Relaxed surfaces of Sr3IrO6 (R-3c)

Miller indices refer to the conventional cell with roughly a = 9.6 Å, c = 11.3 Å. A slab's termination, or an adsorbate's site, needn't be the most stable one. Unless it was free, the lattice is the bulk crystal's, which may come from another functional.

A (01-12) slab (6 Ir, 36 O and 18 Sr atoms), relaxed in r2SCAN:
60
Lattice="6.7425 0 0 0 9.4801 0 0 0 29.7834" pbc="T T F"
Sr 5.06 6.242 7.952
O 0.583 1.065 8.532
O 4.099 3.851 8.467
O 3.089 6.333 9.148
O 6.256 7.929 9.065
Sr 2.824 1.66 9.423
Sr 6.201 3.022 9.559
O 5.044 0.697 10.045
O 1.736 4.072 10.004
Ir 0.157 9.478 10.039
Ir 3.558 4.73 10.124
O 5.421 5.392 10.146
O 1.943 8.847 10.169
Sr 0.87 6.459 10.741
Sr 4.162 7.902 10.862
O 0.66 1.585 11.143
O 4.035 3.132 11.114
O 3.131 5.67 11.749
O 6.45 8.513 11.7
Sr 5.285 1.403 12.519
Sr 1.874 3.275 12.52
O 0.664 5.663 13.233
O 4.01 8.522 13.256
O 3.132 1.596 13.898
O 6.476 3.136 13.922
Sr 6.326 7.828 14.108
Sr 2.94 6.379 14.171
O 5.148 5.395 14.844
O 1.767 8.859 14.85
Ir 3.605 0 14.892
O 5.443 0.621 14.934
O 2.061 4.085 14.94
Ir 0.234 4.74 14.892
Sr 4.269 3.101 15.612
Sr 0.883 1.652 15.676
O 0.734 6.344 15.862
O 4.078 7.884 15.885
O 3.2 0.958 16.527
O 6.546 3.817 16.55
Sr 5.335 6.205 17.264
Sr 1.925 8.077 17.264
O 4.079 3.811 18.034
O 0.76 0.967 18.084
O 6.549 7.895 18.64
O 3.175 6.348 18.669
Sr 3.048 1.578 18.921
Sr 6.339 3.021 19.042
O 5.267 0.633 19.615
O 1.789 4.088 19.638
Ir 0.31 0.002 19.745
Ir 3.652 4.751 19.66
O 2.165 8.783 19.738
O 5.474 5.408 19.78
Sr 1.009 6.458 20.224
Sr 4.386 7.82 20.36
O 4.121 3.147 20.635
O 0.954 1.551 20.719
O 3.11 5.629 21.317
O 6.626 8.415 21.251
Sr 2.15 3.238 21.832

A (01-12) slab (6 Ir, 36 O and 18 Sr atoms), relaxed in r2SCAN with the first 20 atoms held:
60
Lattice="6.7425 0 0 0 9.4801 0 0 0 29.0282" pbc="T T F"
Sr 5.174 6.199 12.494
Sr 1.802 8.021 12.494
O 0.567 0.95 13.25
O 3.938 3.79 13.25
O 3.032 6.334 13.901
O 6.403 7.886 13.901
Sr 2.867 1.641 14.154
Sr 6.238 3.099 14.154
Ir 0.156 0 14.892
O 5.067 0.644 14.862
O 1.696 4.096 14.862
Ir 3.527 4.74 14.892
O 5.358 5.384 14.921
O 1.987 8.836 14.921
Sr 0.816 6.381 15.63
Sr 4.187 7.84 15.63
O 0.651 1.594 15.882
O 4.022 3.146 15.882
O 3.116 5.69 16.534
O 6.487 8.53 16.534
Sr 5.076 1.304 7.955
Sr 1.705 3.435 7.955
O 0.624 5.672 8.434
O 3.996 8.548 8.434
O 2.977 1.66 8.873
O 6.349 3.079 8.873
Sr 2.73 6.484 9.544
Sr 6.101 7.735 9.544
O 4.94 5.412 9.954
O 1.569 8.807 9.955
Ir 3.44 0.003 10.054
O 5.345 0.649 10.129
O 1.974 4.09 10.129
Ir 0.069 4.736 10.054
Sr 0.712 1.603 10.852
Sr 4.084 3.136 10.852
O 0.566 6.316 11.12
O 3.937 7.903 11.12
O 3.012 0.993 11.631
O 6.384 3.745 11.63
Sr 5.247 1.426 17.286
Sr 1.876 3.314 17.286
O 0.636 5.623 18.012
O 4.007 8.598 18.012
O 3.109 1.58 18.59
O 6.48 3.16 18.59
Sr 2.885 6.394 19.061
Sr 6.257 7.827 19.061
O 5.116 5.363 19.529
O 1.745 8.858 19.529
Ir 3.539 0.015 19.689
O 5.402 0.721 19.726
O 2.029 4.019 19.727
Ir 0.167 4.725 19.688
Sr 0.852 1.626 20.32
Sr 4.223 3.114 20.32
O 0.754 6.214 20.539
O 4.125 8.006 20.539
O 3.1 1.055 21.154
O 6.469 3.685 21.153

A (11-23) slab (8 Ir, 48 O and 24 Sr atoms, net moment 0.6 μB), relaxed in r2SCAN with the first 31 atoms held:
80
Lattice="6.7425 0 0 -0.0779 15.0066 0 0 0 27.878" pbc="T T F"
O 4.016 12.995 11.832
Sr 5.329 0.513 11.886
Sr 0.894 5.707 11.886
O 2.065 8.26 11.999
Sr 2.945 10.67 12.002
Ir 0.234 8.879 12.177
Sr 4.265 7.089 12.352
O 5.145 9.499 12.355
Sr 1.958 2.239 12.468
O 3.194 4.764 12.522
Sr 6.316 12.052 12.468
O 3.188 0.192 13.262
O 6.565 7.454 13.429
O 1.774 12.77 13.458
O 0.729 10.074 13.625
Ir 3.605 13.371 13.691
O 6.559 1.662 13.758
O 5.436 13.972 13.925
O 0.722 4.281 13.953
O 4.1 11.544 14.12
O 4.094 6.972 14.86
Sr 5.329 9.496 14.914
Sr 0.894 14.69 14.914
O 2.142 2.236 15.028
Sr 3.023 4.646 15.031
Ir 0.312 2.856 15.206
Sr 4.343 1.066 15.381
O 5.223 3.476 15.383
Sr 6.394 6.029 15.497
Sr 1.958 11.223 15.497
O 3.194 13.747 15.551
O 6.278 13.556 7.896
O 0.653 1.299 8.007
O 4.166 4.077 8.831
Sr 2.886 1.609 9.044
O 1.993 14.168 9.013
Sr 5.252 6.339 9.074
Sr 0.98 11.912 9.059
Ir 0.157 14.845 9.128
O 5.131 0.519 9.358
O 3.047 10.75 9.423
Sr 4.197 13.084 9.374
Sr 6.267 2.881 9.604
Sr 2.029 8.528 9.647
O 3.18 6.365 10.128
O 1.746 3.823 10.332
O 6.475 13.45 10.485
O 0.768 1.041 10.641
O 6.543 7.702 10.582
Ir 3.602 4.39 10.656
O 5.495 4.997 10.947
O 0.63 10.296 10.891
O 4.064 2.546 11.08
O 3.201 9.159 16.279
O 6.635 1.467 16.463
O 1.854 6.71 16.453
O 0.802 4.082 16.695
Ir 3.676 7.346 16.724
O 6.542 10.644 16.667
O 5.504 7.921 17.015
O 0.716 13.234 16.959
O 4.201 5.488 17.162
O 4.172 0.953 17.767
Sr 1.004 8.798 17.801
Sr 5.418 3.388 17.878
O 2.125 11.124 18.019
Ir 0.248 11.823 18.228
Sr 2.963 13.522 18.187
O 5.189 12.45 18.323
Sr 4.324 10.058 18.416
Sr 2.208 5.19 18.46
O 3.145 7.664 18.548
Sr 6.335 14.915 18.851
O 3.219 3.228 19.184
O 1.892 0.884 19.304
O 6.572 10.32 19.293
Ir 3.638 1.405 19.508
O 0.858 12.931 19.562
O 5.392 2.008 19.866
O 4.065 14.755 20.131

A (10-14) slab (8 Ir, 48 O and 24 Sr atoms), relaxed in r2SCAN with the first 30 atoms held:
80
Lattice="9.4801 0 0 0 11.6333 0 0 0 26.5222" pbc="T T F"
Sr 1.641 0.144 11.334
O 6.334 0.446 11.327
Sr 7.84 5.961 11.334
O 3.146 6.263 11.327
O 3.79 1.496 11.705
O 5.69 7.312 11.705
Sr 6.199 2.818 12.296
Ir 4.74 5.726 12.296
Sr 3.281 8.635 12.296
Ir 4.74 11.543 12.296
O 3.79 4.14 12.887
O 5.69 9.957 12.887
O 6.334 5.19 13.265
Sr 1.641 5.492 13.258
O 3.146 11.007 13.265
Sr 7.84 11.308 13.258
O 0.644 0.806 13.549
O 8.836 6.623 13.549
O 5.384 0.922 13.822
O 4.096 6.739 13.822
Sr 3.099 2.053 14.113
O 7.886 2.355 14.106
Sr 6.381 7.87 14.113
O 1.594 8.171 14.106
O 0.95 3.405 14.484
O 8.53 9.221 14.484
Ir 0 1.819 15.075
Sr 8.021 4.727 15.075
Ir 0 7.635 15.075
Sr 1.459 10.543 15.075
Sr 1.885 1.997 7.863
Sr 7.595 7.813 7.863
O 8.666 2.723 8.014
O 0.813 8.54 8.013
O 4.028 2.716 8.466
O 1.402 4.346 8.529
O 5.452 8.533 8.466
O 8.077 10.163 8.529
Sr 6.127 3.803 8.657
Sr 3.353 9.62 8.657
O 8.283 5.363 8.871
O 1.197 11.18 8.871
Ir 9.31 3.796 9.463
Ir 0.17 9.613 9.463
Sr 8.161 0.823 9.552
Sr 1.318 6.639 9.552
O 0.857 2.214 10.076
O 8.623 8.031 10.077
O 7.755 3.186 10.461
Sr 3.046 3.602 10.497
O 1.725 9.003 10.46
Sr 6.434 9.419 10.497
O 5.367 4.717 10.755
O 4.113 10.533 10.755
O 0.512 4.817 11.018
O 8.968 10.634 11.018
O 8.558 0.216 15.701
O 0.922 6.033 15.701
O 1.593 1.304 16.084
O 7.887 7.121 16.084
O 4.248 2.542 16.172
O 5.232 8.359 16.172
Sr 6.575 1.678 16.295
Sr 2.906 7.495 16.295
O 8.809 2.836 16.567
O 0.671 8.653 16.567
O 6.17 4.418 16.798
O 3.31 10.234 16.799
Sr 1.396 4 16.925
Sr 8.084 9.817 16.925
O 3.848 5.501 17.527
O 5.632 11.317 17.529
Ir 4.544 3.768 17.577
Ir 4.936 9.584 17.577
Sr 3.392 0.872 17.825
Sr 6.088 6.688 17.825
O 5.451 2.409 18.459
O 2.961 3.191 18.468
O 4.03 8.224 18.459
O 6.519 9.007 18.468
